Relaxed structures: I41/amd Sn(101) on Pbcn Mo2C(010)

5 cells of Sn(101) on 4 of Mo2C(010), with [1-3-1] along [100]; the film is strained by +4.7% and −3.2% in the plane and +0.2% along its normal. The learned potential PET-MAD placed the film on the substrate, for up to three pairs of terminations. DFT then relaxed up to 6 Å on each side of the interface, with the rest of the substrate held and the rest of the film rigid, and the same atoms of each slab alone.

The interface (C32Mo64Sn50), relaxed in r2SCAN+rVV10:
146
Lattice="9.4419 0 0 0 10.4145 0 0 0 38.4" pbc="T T F"
C 2.359 1.304 7.242
C 7.08 1.304 7.242
C 2.359 6.511 7.242
C 7.08 6.511 7.242
Mo 3.339 3.021 7.464
Mo 8.06 3.021 7.464
Mo 1.391 4.79 7.465
Mo 6.111 4.79 7.465
Mo 3.339 8.228 7.464
Mo 8.06 8.228 7.464
Mo 1.391 9.997 7.465
Mo 6.111 9.997 7.465
Mo 3.511 0.409 8.836
Mo 8.232 0.409 8.836
Mo 1.208 2.192 8.837
Mo 5.929 2.192 8.837
C 0.002 3.905 8.772
C 4.723 3.905 8.772
Mo 3.511 5.616 8.836
Mo 8.232 5.616 8.836
Mo 1.208 7.399 8.837
Mo 5.929 7.399 8.837
C 0.002 9.113 8.772
C 4.723 9.113 8.772
C -0.001 1.301 10.318
C 4.72 1.301 10.318
Mo 3.523 3.012 10.291
Mo 8.244 3.012 10.291
Mo 1.195 4.797 10.293
Mo 5.916 4.797 10.293
C -0.001 6.508 10.318
C 4.72 6.508 10.318
Mo 3.523 8.219 10.291
Mo 8.244 8.219 10.291
Mo 1.195 10.004 10.293
Mo 5.916 10.004 10.293
Mo 3.566 0.409 11.836
Mo 8.287 0.409 11.836
Mo 1.155 2.193 11.837
Mo 5.875 2.193 11.837
C 2.361 3.904 11.829
C 7.081 3.904 11.829
Mo 3.566 5.616 11.836
Mo 8.287 5.616 11.836
Mo 1.155 7.4 11.837
Mo 5.875 7.4 11.837
C 2.361 9.112 11.829
C 7.081 9.112 11.829
C 2.36 1.304 13.311
C 7.08 1.309 13.317
Mo 3.56 3.023 13.318
Mo 8.28 3.018 13.322
Mo 1.167 4.798 13.318
Mo 5.885 4.792 13.321
C 2.364 6.508 13.318
C 7.08 6.511 13.314
Mo 3.557 8.221 13.315
Mo 8.279 8.226 13.317
Mo 1.16 10.001 13.315
Mo 5.892 10.008 13.315
C 0.006 3.907 14.807
C 4.719 3.918 14.828
C 4.724 9.121 14.793
C 9.429 9.113 14.827
Mo 3.5 0.434 14.873
Mo 8.233 0.421 14.87
Mo 1.233 2.191 14.887
Mo 5.954 2.214 14.883
Mo 3.496 5.619 14.894
Mo 8.224 5.63 14.865
Mo 1.207 7.398 14.877
Mo 5.943 7.391 14.882
Mo 3.532 3.041 16.32
Mo 8.284 3.025 16.3
Mo 1.177 4.765 16.306
Mo 5.924 4.813 16.293
Mo 3.535 8.247 16.262
Mo 8.206 8.223 16.297
Mo 1.211 10.004 16.277
Mo 5.902 9.984 16.279
C 0.041 1.315 16.407
C 4.725 1.308 16.372
C 4.716 6.505 16.401
C 9.437 6.523 16.384
Mo 3.491 0.403 17.837
Mo 8.191 0.396 17.779
Mo 6.067 2.138 17.751
C 7.083 3.911 17.824
Mo 8.196 5.591 17.791
Mo 3.385 5.71 17.832
Mo 1.3 7.384 17.784
C 2.356 9.15 17.794
Mo 1.29 2.196 17.869
C 2.353 3.923 17.917
Mo 5.868 7.489 17.867
C 7.078 9.102 17.863
Sn 4 3.007 19.404
Sn 0.904 4.984 19.473
Sn 5.866 10.275 19.519
Sn 3.477 8.255 19.58
Sn 0.19 9.175 19.692
Sn 7.624 7.142 20.015
Sn 8.994 1.777 20.057
Sn 7.136 3.94 20.091
Sn 4.897 5.739 20.193
Sn 2.351 0.771 20.445
Sn 1.201 5.077 22.462
Sn 5.964 10.321 22.556
Sn 3.225 9.07 22.699
Sn 0.326 8.325 22.796
Sn 8.801 0.792 22.85
Sn 5.072 2.762 22.863
Sn 3.953 6.205 22.91
Sn 6.918 7.184 22.85
Sn 2.119 2.279 23.018
Sn 7.761 4.336 23.124
Sn 2.671 0.436 25.346
Sn 8.336 2.519 25.346
Sn 4.559 4.602 25.346
Sn 0.782 6.685 25.346
Sn 6.448 8.768 25.346
Sn 5.413 1.725 25.869
Sn 1.636 3.808 25.869
Sn 7.301 5.891 25.869
Sn 3.525 7.974 25.869
Sn 9.19 10.057 25.869
Sn 2.222 1.959 28.318
Sn 7.887 4.042 28.318
Sn 4.11 6.125 28.318
Sn 0.334 8.207 28.318
Sn 5.999 10.29 28.318
Sn 8.777 1.1 28.571
Sn 5 3.183 28.571
Sn 1.223 5.266 28.571
Sn 6.888 7.349 28.571
Sn 3.111 9.432 28.571
Sn 5.52 1.424 31.008
Sn 1.743 3.507 31.008
Sn 7.408 5.59 31.008
Sn 3.631 7.673 31.008
Sn 9.296 9.756 31.008
Sn 2.622 0.578 31.204
Sn 8.287 2.661 31.204
Sn 4.51 4.744 31.204
Sn 0.733 6.826 31.204
Sn 6.399 8.909 31.204

The strained slab of I41/amd Sn(101) alone (Sn50), relaxed in r2SCAN+rVV10:
50
Lattice="9.4419 0 0 0 10.4145 0 0 0 25.6" pbc="T T F"
Sn 5.519 1.613 7.377
Sn 1.743 3.695 7.377
Sn 7.408 5.779 7.376
Sn 3.631 7.861 7.376
Sn 9.296 9.944 7.377
Sn 2.588 0.825 7.455
Sn 8.253 2.909 7.455
Sn 4.476 4.991 7.454
Sn 0.7 7.074 7.455
Sn 6.365 9.157 7.455
Sn 8.812 1.213 9.876
Sn 5.035 3.296 9.877
Sn 1.259 5.379 9.877
Sn 6.924 7.462 9.877
Sn 3.147 9.544 9.877
Sn 5.921 0.313 10.193
Sn 2.144 2.395 10.193
Sn 7.809 4.478 10.193
Sn 4.032 6.561 10.192
Sn 0.256 8.644 10.193
Sn 2.709 0.498 12.53
Sn 8.375 2.581 12.53
Sn 4.598 4.664 12.53
Sn 0.821 6.747 12.53
Sn 6.486 8.83 12.53
Sn 5.452 1.787 13.053
Sn 1.675 3.869 13.053
Sn 7.34 5.952 13.053
Sn 3.563 8.035 13.053
Sn 9.228 10.118 13.053
Sn 2.26 2.02 15.503
Sn 7.926 4.103 15.503
Sn 4.149 6.186 15.503
Sn 0.372 8.269 15.503
Sn 6.037 10.352 15.503
Sn 8.815 1.162 15.755
Sn 5.038 3.245 15.755
Sn 1.262 5.327 15.755
Sn 6.927 7.41 15.755
Sn 3.15 9.493 15.755
Sn 5.558 1.486 18.192
Sn 1.782 3.569 18.192
Sn 7.447 5.652 18.192
Sn 3.67 7.735 18.192
Sn 9.335 9.817 18.192
Sn 2.66 0.639 18.388
Sn 8.325 2.722 18.388
Sn 4.549 4.805 18.388
Sn 0.772 6.888 18.388
Sn 6.437 8.971 18.388

The interface (C32Mo64Sn50), relaxed in r2SCAN+rVV10:
146
Lattice="9.4419 0 0 0 10.4145 0 0 0 38.4" pbc="T T F"
C 2.359 3.9 7.218
C 7.08 3.9 7.218
C 2.359 9.107 7.218
C 7.08 9.107 7.218
Mo 3.609 0.239 7.551
Mo 8.33 0.239 7.551
Mo 1.107 2.352 7.553
Mo 5.828 2.352 7.553
Mo 3.609 5.447 7.551
Mo 8.33 5.447 7.551
Mo 1.107 7.559 7.553
Mo 5.828 7.559 7.553
C 2.36 1.297 8.748
C 7.081 1.297 8.748
C 2.36 6.504 8.748
C 7.081 6.504 8.748
Mo 3.623 3.008 8.765
Mo 8.344 3.008 8.765
Mo 1.098 4.793 8.764
Mo 5.819 4.793 8.764
Mo 3.623 8.215 8.765
Mo 8.344 8.215 8.765
Mo 1.098 10.001 8.764
Mo 5.819 10.001 8.764
Mo 3.509 0.425 10.341
Mo 8.23 0.425 10.341
Mo 1.21 2.175 10.34
Mo 5.931 2.175 10.34
C 0 3.903 10.349
C 4.721 3.903 10.349
Mo 3.509 5.632 10.341
Mo 8.23 5.632 10.341
Mo 1.21 7.382 10.34
Mo 5.931 7.382 10.34
C 0 9.111 10.349
C 4.721 9.111 10.349
C 0 1.301 11.809
C 4.721 1.301 11.809
Mo 3.513 3.016 11.806
Mo 8.233 3.016 11.806
Mo 1.206 4.793 11.809
Mo 5.926 4.793 11.809
C 0 6.508 11.809
C 4.721 6.508 11.809
Mo 3.513 8.223 11.806
Mo 8.233 8.223 11.806
Mo 1.206 10.001 11.809
Mo 5.926 10.001 11.809
Mo 1.16 2.184 13.349
C 2.371 3.896 13.344
Mo 8.288 5.615 13.35
C 2.351 9.117 13.348
Mo 3.571 0.409 13.356
Mo 8.284 0.419 13.358
Mo 5.875 2.182 13.358
C 7.078 3.897 13.356
Mo 3.574 5.619 13.354
Mo 1.141 7.4 13.353
Mo 5.872 7.392 13.352
C 7.086 9.112 13.35
C 2.366 1.295 14.825
C 7.077 1.302 14.848
Mo 3.594 3.025 14.815
Mo 8.306 3.02 14.815
Mo 1.141 4.795 14.771
Mo 5.868 4.774 14.823
C 2.351 6.513 14.823
C 7.082 6.5 14.819
Mo 3.571 8.223 14.793
Mo 8.294 8.224 14.807
Mo 1.131 9.999 14.813
Mo 5.857 9.991 14.804
Mo 1.258 2.217 16.35
Mo 3.504 5.584 16.33
Mo 8.235 5.639 16.347
Mo 5.903 7.374 16.317
Mo 3.504 0.408 16.36
Mo 8.21 0.41 16.381
Mo 5.956 2.167 16.409
C 0.056 3.944 16.371
Mo 1.212 7.42 16.361
C 4.686 9.092 16.383
C 9.404 9.11 16.431
C 4.734 3.873 16.45
Mo 8.279 2.954 17.683
Mo 1.255 4.964 17.708
Mo 3.463 8.076 17.734
Mo 5.925 10.032 17.717
Mo 1.211 10.13 17.727
C 0.014 1.327 17.849
Mo 3.506 2.883 17.767
Mo 5.94 4.905 17.78
C 4.674 6.457 17.823
Mo 8.197 8.118 17.769
C 0.009 6.541 17.903
C 4.714 1.258 17.951
Sn 6.282 2.221 19.472
Sn 8.324 5.208 19.506
Sn 3.421 10.368 19.501
Sn 5.783 7.445 19.575
Sn 0.478 8.514 19.913
Sn 1.905 3.538 20.016
Sn 2.591 6.559 20.004
Sn 0.124 1.298 20.126
Sn 7.258 9.928 20.213
Sn 4.719 4.467 20.38
Sn 3.651 0.098 22.518
Sn 8.395 5.283 22.582
Sn 5.622 6.437 22.833
Sn 9.348 8.349 22.829
Sn 1.778 4.278 22.877
Sn 6.388 9.311 22.941
Sn 7.529 2.417 22.958
Sn 4.577 2.911 22.991
Sn 2.716 7.172 22.958
Sn 0.762 0.792 23.133
Sn 6.998 0.539 25.387
Sn 1.333 2.622 25.387
Sn 5.11 4.704 25.387
Sn 8.887 6.787 25.387
Sn 3.222 8.87 25.387
Sn 4.075 1.333 25.91
Sn 7.852 3.416 25.91
Sn 2.187 5.499 25.91
Sn 5.964 7.582 25.91
Sn 0.298 9.665 25.91
Sn 0.884 1.099 28.36
Sn 4.661 3.182 28.36
Sn 8.438 5.265 28.36
Sn 2.773 7.348 28.36
Sn 6.549 9.431 28.36
Sn 7.439 1.958 28.612
Sn 1.774 4.041 28.612
Sn 5.551 6.124 28.612
Sn 9.327 8.206 28.612
Sn 3.662 10.289 28.612
Sn 4.182 1.634 31.049
Sn 7.959 3.717 31.049
Sn 2.294 5.799 31.049
Sn 6.07 7.882 31.049
Sn 0.405 9.965 31.049
Sn 6.949 0.397 31.245
Sn 1.284 2.48 31.245
Sn 5.061 4.563 31.245
Sn 8.838 6.646 31.245
Sn 3.172 8.729 31.245
